Relaxed structures: Fm-3m BaF2(110) on P2/c Lu2WO6(001)

3 cells of BaF2(110) on 2 of Lu2WO6(001), with [1-1-2] along [100]; the film is strained by −1.1% and −2.3% in the plane and +1.6% along its normal. The learned potential PET-MAD placed the film on the substrate, for up to three pairs of terminations. DFT then relaxed up to 6 Å on each side of the interface, with the rest of the substrate held and the rest of the film rigid, and the same atoms of each slab alone.

The interface (27 Ba, 54 F, 32 Lu, 96 O and 16 W atoms), relaxed in r2SCAN+rVV10:
225
Lattice="0 7.4543 0 -10.4172 0 0 0 0 53.76" pbc="T T F"
O -9.249 1.781 6.683
O -4.041 1.781 6.683
O -5.375 6.751 6.826
O -0.166 6.751 6.826
O -6.723 3.152 6.93
O -1.515 3.152 6.93
Lu -8.559 3.941 7.062
Lu -3.35 3.941 7.062
O -8.077 6.14 7.09
O -2.868 6.14 7.09
W -9.17 0.182 7.461
W -3.961 0.182 7.461
O -10.136 4.489 8.591
O -4.927 4.489 8.591
O -7.677 0.702 8.697
O -2.468 0.702 8.697
Lu -6.496 6.093 8.72
Lu -1.287 6.093 8.72
Lu -6.215 2.48 8.81
Lu -1.007 2.48 8.81
O -10.202 0.376 9.048
O -4.994 0.376 9.048
O -7.709 4.088 9.123
O -2.5 4.088 9.123
O -9.668 2.714 10.334
O -4.46 2.714 10.334
W -9.166 4.483 10.366
W -3.958 4.483 10.366
O -8.018 6.123 10.425
O -2.81 6.123 10.425
Lu -8.736 0.713 10.721
Lu -3.528 0.713 10.721
O -5.393 5.592 10.758
O -0.184 5.592 10.758
O -7.036 2.053 11.037
O -1.828 2.053 11.037
O -8.594 4.286 12.128
O -3.386 4.286 12.128
O -10.252 0.738 12.313
O -5.043 0.738 12.313
Lu -6.849 5.606 12.417
Lu -1.641 5.606 12.417
O -7.62 0.177 12.686
O -2.411 0.177 12.686
W -6.485 1.838 12.784
W -1.277 1.838 12.784
O -5.936 3.596 12.784
O -0.727 3.596 12.784
O -7.913 2.248 14.039
O -2.705 2.248 14.039
O -5.394 5.966 13.994
O -0.185 5.966 13.994
Lu -9.175 0.15 14.255
Lu -3.966 0.15 14.255
Lu -9.46 3.877 14.255
Lu -4.252 3.877 14.255
O -5.394 1.788 14.515
O -0.185 1.788 14.515
O -7.913 5.506 14.47
O -2.705 5.506 14.47
O -5.936 4.158 15.726
O -0.727 4.158 15.726
W -6.485 5.916 15.726
W -1.277 5.916 15.726
O -7.62 0.123 15.823
O -2.411 0.123 15.823
Lu -6.849 2.148 16.092
Lu -1.641 2.148 16.092
O -10.252 7.016 16.196
O -5.043 7.016 16.196
O -8.594 3.468 16.381
O -3.386 3.468 16.381
O -7.032 5.717 17.493
O -1.823 5.717 17.493
O -5.374 2.169 17.678
O -0.165 2.169 17.678
Lu -8.777 7.037 17.782
Lu -3.568 7.037 17.782
O -8.006 1.608 18.052
O -2.797 1.608 18.052
W -9.141 3.269 18.149
W -3.932 3.269 18.149
O -9.69 5.027 18.149
O -4.481 5.027 18.149
O -7.712 3.679 19.405
O -2.504 3.679 19.405
O -10.232 7.397 19.36
O -5.023 7.397 19.36
Lu -6.451 1.581 19.62
Lu -1.242 1.581 19.62
Lu -6.166 5.308 19.62
Lu -0.957 5.308 19.62
O -7.712 6.937 19.835
O -2.504 6.937 19.835
O -10.232 3.219 19.88
O -5.023 3.219 19.88
O -9.69 5.589 21.091
O -4.481 5.589 21.091
W -9.141 7.347 21.091
W -3.932 7.347 21.091
O -8.006 1.554 21.188
O -2.797 1.554 21.188
Lu -8.777 3.579 21.458
Lu -3.568 3.579 21.458
O -5.374 0.992 21.561
O -0.165 0.992 21.561
O -7.032 4.899 21.747
O -1.823 4.899 21.747
O -8.6 7.132 22.843
O -3.386 7.116 22.837
O -5.01 3.58 23.048
Lu -1.701 0.993 23.066
O -10.194 3.7 23.108
Lu -6.892 0.997 23.153
O -7.597 3.042 23.42
O -2.368 3.035 23.428
W -6.439 4.695 23.478
W -1.266 4.737 23.52
O -5.938 6.465 23.546
O -0.742 6.496 23.603
O -0.171 1.484 24.619
O -7.895 5.095 24.709
O -5.476 1.451 24.755
O -2.707 5.068 24.769
O -2.727 0.962 25.113
Lu -3.917 3.035 25.061
Lu -9.074 3.138 25.066
Lu -4.232 6.693 25.111
O -7.971 0.975 25.223
O -5.379 4.656 25.211
Lu -9.37 6.612 25.194
O -0.237 4.691 25.325
W -1.156 1.505 26.16
W -6.465 1.486 26.432
O -7.531 3.072 26.617
O -5.968 7.128 26.595
O -2.309 2.934 26.678
Lu -6.811 5.136 26.738
O -0.882 7.292 26.801
Lu -1.771 5.161 26.898
O -10.249 2.414 26.994
O -5.022 2.395 26.956
O -8.723 5.845 27.049
O -3.581 6.054 27.028
F -7.028 1.149 28.312
F -6.408 4.878 28.829
F -1.129 4.542 28.873
Ba -8.912 4.125 29.092
Ba -4.84 7.014 29.146
Ba -1.712 1.956 29.514
F -2.339 7.006 29.518
F -4.186 1.94 29.631
F -9.659 1.861 29.706
F -9.447 5.583 31.308
F -4.315 5.649 31.439
F -6.017 0.614 31.502
F -7.781 3.197 31.461
Ba -5.202 3.183 31.505
Ba -1.666 5.684 31.547
Ba -8.59 0.646 31.554
F -2.487 3.218 31.614
F -0.818 0.684 31.701
F -9.431 1.894 33.732
F -4.328 1.955 33.706
Ba -8.615 4.392 33.704
F -5.999 4.398 33.749
Ba -5.149 6.891 33.708
Ba -1.681 1.934 33.787
F -0.796 4.436 33.756
F -7.785 6.873 33.76
F -2.538 6.865 33.751
Ba -8.622 0.679 35.959
F -5.996 0.664 35.96
F -0.83 0.695 35.96
F -2.523 3.149 35.96
F -7.775 3.18 35.96
Ba -5.149 3.164 35.959
F -9.468 5.634 35.96
Ba -1.677 5.648 35.959
F -4.303 5.665 35.96
F -9.468 1.907 38.171
F -4.303 1.938 38.172
Ba -1.677 1.921 38.171
Ba -8.622 4.406 38.171
F -5.996 4.391 38.171
F -0.83 4.423 38.172
F -7.775 6.907 38.172
Ba -5.149 6.891 38.171
F -2.523 6.876 38.171
Ba -8.622 0.679 40.383
F -5.996 0.664 40.383
F -0.83 0.695 40.383
F -2.523 3.149 40.383
F -7.775 3.18 40.383
Ba -5.149 3.164 40.383
F -9.468 5.634 40.383
Ba -1.677 5.648 40.383
F -4.303 5.665 40.383
F -9.465 1.904 42.614
F -4.308 1.944 42.614
Ba -1.677 1.921 42.585
Ba -8.621 4.406 42.585
F -5.992 4.389 42.614
F -0.836 4.429 42.614
F -7.781 6.914 42.614
Ba -5.149 6.891 42.585
F -2.52 6.873 42.614
F -5.99 0.656 44.808
F -0.838 0.707 44.81
F -2.518 3.141 44.808
F -7.782 3.192 44.81
F -9.463 5.626 44.808
F -4.31 5.676 44.81
Ba -8.622 0.679 44.88
Ba -5.149 3.164 44.88
Ba -1.677 5.649 44.88
Ba -1.678 1.921 46.908
Ba -8.623 4.406 46.908
Ba -5.15 6.891 46.908
F -4.249 1.851 46.986
F -9.523 1.991 46.996
F -0.777 4.335 46.986
F -6.051 4.476 46.996
F -7.721 6.82 46.986
F -2.578 6.961 46.996

The strained slab of Fm-3m BaF2(110) alone (27 Ba and 54 F atoms), relaxed in r2SCAN+rVV10:
81
Lattice="0 7.4543 0 -10.4172 0 0 0 0 30.72" pbc="T T F"
F -4.251 1.849 6.548
F -9.512 1.97 6.548
F -0.779 4.334 6.548
F -6.04 4.454 6.546
F -7.724 6.819 6.549
F -2.567 6.939 6.548
Ba -1.673 1.909 6.614
Ba -8.618 4.394 6.615
Ba -5.146 6.879 6.614
F -5.984 0.64 8.72
Ba -8.618 0.667 8.656
F -0.835 0.695 8.72
F -2.512 3.124 8.72
F -7.779 3.18 8.72
Ba -5.146 3.151 8.653
F -9.456 5.61 8.72
Ba -1.674 5.636 8.655
F -4.308 5.664 8.719
F -9.459 1.89 10.92
F -4.303 1.929 10.92
Ba -1.673 1.909 10.947
Ba -8.617 4.394 10.947
F -5.987 4.375 10.92
F -0.83 4.414 10.92
F -7.775 6.899 10.92
Ba -5.145 6.879 10.947
F -2.514 6.859 10.92
Ba -8.617 0.667 13.146
F -5.99 0.652 13.147
F -0.825 0.683 13.147
F -2.518 3.137 13.147
F -7.77 3.168 13.147
Ba -5.144 3.151 13.146
F -9.463 5.622 13.147
Ba -1.672 5.636 13.146
F -4.297 5.653 13.147
F -9.463 1.895 15.358
F -4.297 1.926 15.359
Ba -1.672 1.909 15.358
Ba -8.617 4.394 15.358
F -5.99 4.379 15.358
F -0.825 4.41 15.359
F -7.77 6.895 15.359
Ba -5.144 6.879 15.358
F -2.518 6.864 15.358
Ba -8.617 0.667 17.57
F -5.99 0.652 17.57
F -0.825 0.683 17.57
F -2.518 3.137 17.57
F -7.77 3.168 17.57
Ba -5.144 3.151 17.57
F -9.463 5.622 17.57
Ba -1.672 5.636 17.57
F -4.297 5.653 17.57
F -9.459 1.892 19.8
F -4.303 1.932 19.8
Ba -1.671 1.909 19.772
Ba -8.616 4.394 19.772
F -5.987 4.377 19.8
F -0.83 4.417 19.8
F -7.775 6.902 19.8
Ba -5.144 6.879 19.772
F -2.514 6.861 19.8
F -5.985 0.644 21.994
F -0.832 0.695 21.997
F -2.513 3.129 21.994
F -7.777 3.18 21.997
F -9.457 5.614 21.994
F -4.305 5.664 21.997
Ba -8.616 0.667 22.067
Ba -5.144 3.152 22.067
Ba -1.671 5.637 22.067
Ba -1.672 1.909 24.095
Ba -8.617 4.394 24.095
Ba -5.145 6.879 24.095
F -4.244 1.839 24.173
F -9.518 1.979 24.183
F -0.771 4.324 24.173
F -6.045 4.464 24.183
F -7.716 6.808 24.173
F -2.573 6.949 24.183

The interface (27 Ba, 54 F, 32 Lu, 96 O and 16 W atoms), relaxed in r2SCAN+rVV10:
225
Lattice="0 7.4543 0 -10.4172 0 0 0 0 56" pbc="T T F"
O -8.381 0.87 6.891
O -3.172 0.87 6.891
O -10.351 6.546 8.054
O -5.143 6.546 8.054
W -9.089 0.436 8.381
W -3.881 0.436 8.381
Lu -9.206 4.472 8.378
Lu -3.997 4.472 8.378
O -9.921 2.238 8.453
O -4.712 2.238 8.453
O -7.967 6.17 8.471
O -2.759 6.17 8.471
O -7.777 0.897 9.774
O -2.568 0.897 9.774
O -5.289 4.483 9.936
O -0.08 4.483 9.936
Lu -6.498 6.3 9.974
Lu -1.29 6.3 9.974
O -7.966 4.023 10.144
O -2.758 4.023 10.144
Lu -6.154 2.369 10.18
Lu -0.946 2.369 10.18
O -10.323 0.431 10.346
O -5.114 0.431 10.346
W -9.165 4.483 11.611
W -3.957 4.483 11.611
O -7.959 6.103 11.639
O -2.751 6.103 11.639
O -9.731 2.741 11.653
O -4.522 2.741 11.653
Lu -8.83 0.678 11.877
Lu -3.621 0.678 11.877
O -5.309 5.643 12.066
O -0.101 5.643 12.066
O -7.079 2.046 12.255
O -1.87 2.046 12.255
O -8.594 4.286 13.348
O -3.386 4.286 13.348
O -10.252 0.738 13.534
O -5.043 0.738 13.534
Lu -6.849 5.606 13.637
Lu -1.641 5.606 13.637
O -7.62 0.177 13.907
O -2.411 0.177 13.907
W -6.485 1.838 14.004
W -1.277 1.838 14.004
O -5.936 3.596 14.004
O -0.727 3.596 14.004
O -5.394 5.966 15.215
O -0.185 5.966 15.215
O -7.913 2.248 15.26
O -2.705 2.248 15.26
Lu -9.175 0.15 15.475
Lu -3.966 0.15 15.475
Lu -9.46 3.877 15.475
Lu -4.252 3.877 15.475
O -5.394 1.788 15.736
O -0.185 1.788 15.736
O -7.913 5.506 15.69
O -2.705 5.506 15.69
O -5.936 4.158 16.946
O -0.727 4.158 16.946
W -6.485 5.916 16.946
W -1.277 5.916 16.946
O -7.62 0.123 17.044
O -2.411 0.123 17.044
Lu -6.849 2.148 17.313
Lu -1.641 2.148 17.313
O -10.252 7.016 17.417
O -5.043 7.016 17.417
O -8.594 3.468 17.602
O -3.386 3.468 17.602
O -7.032 5.717 18.714
O -1.823 5.717 18.714
O -5.374 2.169 18.899
O -0.165 2.169 18.899
Lu -8.777 7.037 19.003
Lu -3.568 7.037 19.003
O -8.006 1.608 19.272
O -2.797 1.608 19.272
W -9.141 3.269 19.369
W -3.932 3.269 19.369
O -9.69 5.027 19.37
O -4.481 5.027 19.37
O -7.712 3.679 20.625
O -2.504 3.679 20.625
O -10.232 7.397 20.58
O -5.023 7.397 20.58
Lu -6.451 1.581 20.84
Lu -1.242 1.581 20.84
Lu -6.166 5.308 20.84
Lu -0.957 5.308 20.84
O -10.232 3.219 21.101
O -5.023 3.219 21.101
O -7.712 6.937 21.056
O -2.504 6.937 21.056
O -9.69 5.589 22.311
O -4.481 5.589 22.311
W -9.141 7.347 22.312
W -3.932 7.347 22.312
O -8.006 1.554 22.409
O -2.797 1.554 22.409
Lu -8.777 3.579 22.678
Lu -3.568 3.579 22.678
O -5.374 0.992 22.782
O -0.165 0.992 22.782
O -7.032 4.899 22.967
O -1.823 4.899 22.967
O -8.556 7.135 24.063
O -3.335 7.138 24.059
O -5.086 3.559 24.243
O -10.293 3.565 24.251
Lu -6.824 1.034 24.394
Lu -1.605 1.049 24.405
O -7.657 3.072 24.663
O -2.447 3.081 24.662
W -6.469 4.698 24.72
W -1.253 4.71 24.719
O -5.912 6.448 24.662
O -0.707 6.467 24.661
O -5.32 1.285 25.913
O -0.115 1.315 25.936
Lu -9.497 6.797 26.095
Lu -4.255 6.755 26.072
O -7.714 5.163 26.151
O -2.489 5.175 26.154
Lu -9.148 2.92 26.296
Lu -3.963 2.897 26.265
O -7.852 0.81 26.442
O -10.36 4.731 26.377
O -5.172 4.685 26.386
O -2.649 0.799 26.469
O -2.456 2.987 27.715
W -6.488 1.236 27.765
W -1.327 1.302 27.809
O -7.648 2.957 27.777
O -5.631 6.947 27.757
O -0.443 7.019 27.85
Lu -1.264 4.645 27.986
Lu -6.498 4.683 27.98
O -5.253 2.562 28.18
O -0.066 2.633 28.18
O -7.233 0.735 29.26
O -2.063 0.938 29.347
F -1.72 5.055 29.99
F -6.457 4.684 30.085
Ba -7.75 2.177 31.297
Ba -4.097 4.527 31.257
Ba -0.726 7.314 31.322
F -10.324 2.313 31.491
F -8.629 7.237 31.609
F -5.234 2.347 31.675
F -3.063 6.658 31.994
F -5.222 5.696 33.406
Ba -4.228 0.881 33.523
F -8.45 3.475 33.539
F -3.255 3.458 33.468
F 0.001 5.899 33.531
F -6.863 0.964 33.614
F -1.564 0.982 33.626
Ba -7.762 5.987 33.616
Ba -0.673 3.402 33.652
Ba -4.232 4.651 35.722
F -10.286 2.2 35.799
Ba -7.659 2.197 35.787
F -5.03 2.158 35.763
F -1.606 4.644 35.811
F -6.852 4.703 35.806
F -8.571 7.147 35.793
F -3.419 7.139 35.771
Ba -0.785 7.148 35.782
Ba -4.226 0.938 38
F -1.6 0.924 38
F -6.852 0.955 38
F -8.545 3.409 38
F -3.38 3.44 38
Ba -0.754 3.423 38
F -10.324 5.924 38
Ba -7.699 5.908 38
F -5.073 5.893 38
F -10.324 2.197 40.212
Ba -7.699 2.181 40.211
F -5.073 2.166 40.212
F -6.852 4.682 40.212
Ba -4.226 4.665 40.211
F -1.6 4.651 40.212
F -8.545 7.136 40.212
F -3.38 7.167 40.212
Ba -0.754 7.15 40.211
Ba -4.226 0.938 42.423
F -1.6 0.924 42.423
F -6.852 0.955 42.424
F -8.545 3.409 42.423
F -3.38 3.44 42.424
Ba -0.754 3.423 42.423
F -10.324 5.924 42.424
Ba -7.699 5.908 42.423
F -5.073 5.893 42.423
Ba -7.698 2.181 44.625
Ba -4.226 4.666 44.625
Ba -0.754 7.15 44.625
F -10.33 2.204 44.654
F -5.069 2.163 44.654
F -1.597 4.648 44.654
F -6.858 4.689 44.654
F -8.542 7.133 44.654
F -3.385 7.173 44.654
F -1.595 0.916 46.848
F -8.54 3.401 46.848
F -5.067 5.886 46.848
Ba -4.226 0.939 46.92
F -6.859 0.966 46.85
Ba -0.754 3.424 46.92
F -3.387 3.451 46.85
F -10.332 5.936 46.85
Ba -7.699 5.909 46.92
Ba -7.7 2.181 48.948
Ba -4.227 4.665 48.948
Ba -0.755 7.15 48.948
F -10.271 2.11 49.027
F -5.128 2.251 49.036
F -6.799 4.595 49.027
F -1.655 4.736 49.036
F -3.326 7.08 49.027
F -8.6 7.22 49.036
